Relaxed crystal structures

Ta3VN6 (Cmm2), relaxed in r2SCAN:
{"group": "Cmm2", "cell": {"a": 5.866, "b": 5.851, "c": 5.768}, "sites": [["V", "2a", 0, 0, 0.245], ["Ta", "2b", 0, 0.5, 0.243], ["Ta", "4c", 0.25, 0.25, 0.7615], ["N", "4d", 0.2484, 0, 0.5018], ["N", "2a", 0, 0, 0.8671], ["N", "2b", 0, 0.5, 0.8594], ["N", "4c", 0.25, 0.25, 0.1427]]}

CuBe2Ta3N3 (P3m1), relaxed in r2SCAN:
{"group": "P3m1", "cell": {"a": 2.918, "c": 12.733}, "sites": [["Cu", "1c", "2/3", "1/3", 0], ["Ta", "1a", 0, 0, 0.1748], ["N", "1b", "1/3", "2/3", 0.2925], ["Ta", "1a", 0, 0, 0.4007], ["N", "1b", "1/3", "2/3", 0.5239], ["Be", "1c", "2/3", "1/3", 0.5615], ["Be", "1b", "1/3", "2/3", 0.6772], ["N", "1c", "2/3", "1/3", 0.6992], ["Ta", "1a", 0, 0, 0.8318]]}

Be2TaN2 (P-3m1), relaxed in r2SCAN:
{"group": "P-3m1", "cell": {"a": 2.883, "c": 5.605}, "sites": [["Ta", "1a", 0, 0, 0], ["N", "2d", "1/3", "2/3", 0.3019], ["Be", "2d", "1/3", "2/3", 0.6311]]}

Ta3NbN6 (Cmm2), relaxed in r2SCAN:
{"group": "Cmm2", "cell": {"a": 5.95, "b": 5.94, "c": 5.788}, "sites": [["Nb", "2a", 0, 0, 0.244], ["Ta", "2b", 0, 0.5, 0.2422], ["Ta", "4c", 0.25, 0.25, 0.7561], ["N", "4d", 0.2522, 0, 0.4999], ["N", "2a", 0, 0, 0.8568], ["N", "2b", 0, 0.5, 0.8588], ["N", "4c", 0.25, 0.25, 0.1391]]}

Ta2N3 (R-3c), relaxed in r2SCAN:
{"group": "R-3c", "cell": {"a": 5.262, "c": 14.388}, "sites": [["Ta", "12c", 0, 0, 0.3531], ["N", "18e", 0.3084, 0, 0.25]]}

Ta2N3 (C2/m), relaxed in r2SCAN:
{"group": "C2/m", "cell": {"a": 5.324, "b": 9.208, "c": 5.175, "beta": 108.95}, "sites": [["Ta", "2b", 0, 0.5, 0], ["Ta", "2c", 0, 0, 0.5], ["Ta", "4h", 0, 0.6785, 0.5], ["N", "4i", 0.2766, 0, 0.2698], ["N", "8j", 0.2465, 0.3401, 0.2627]]}

TaVN2 (P-6), relaxed in r2SCAN:
{"group": "P-6", "cell": {"a": 5.059, "c": 5.657}, "sites": [["V", "2g", 0, 0, 0.2552], ["V", "1c", "1/3", "2/3", 0], ["Ta", "1d", "1/3", "2/3", 0.5], ["Ta", "1e", "2/3", "1/3", 0], ["Ta", "1f", "2/3", "1/3", 0.5], ["N", "6l", 0.3753, 0.9969, 0.2464]]}

TaVN2 (P-6), relaxed in PBEsol:
{"group": "P-6", "cell": {"a": 5.034, "c": 5.631}, "sites": [["V", "2g", 0, 0, 0.2502], ["V", "1c", "1/3", "2/3", 0], ["Ta", "1d", "1/3", "2/3", 0.5], ["Ta", "1e", "2/3", "1/3", 0], ["Ta", "1f", "2/3", "1/3", 0.5], ["N", "6l", 0.3755, 0.9957, 0.2454]]}

Ta2VN3 (P3), relaxed in r2SCAN:
{"group": "P3", "cell": {"a": 5.114, "c": 5.691}, "sites": [["V", "1a", 0, 0, 0.25], ["Ta", "1a", 0, 0, 0.7435], ["V", "1b", "1/3", "2/3", -0.0028], ["Ta", "1b", "1/3", "2/3", 0.4914], ["Ta", "1c", "2/3", "1/3", -0.0022], ["Ta", "1c", "2/3", "1/3", 0.493], ["N", "3d", 0.3774, 0.9974, 0.2417], ["N", "3d", 0.391, 0.9971, 0.7487]]}
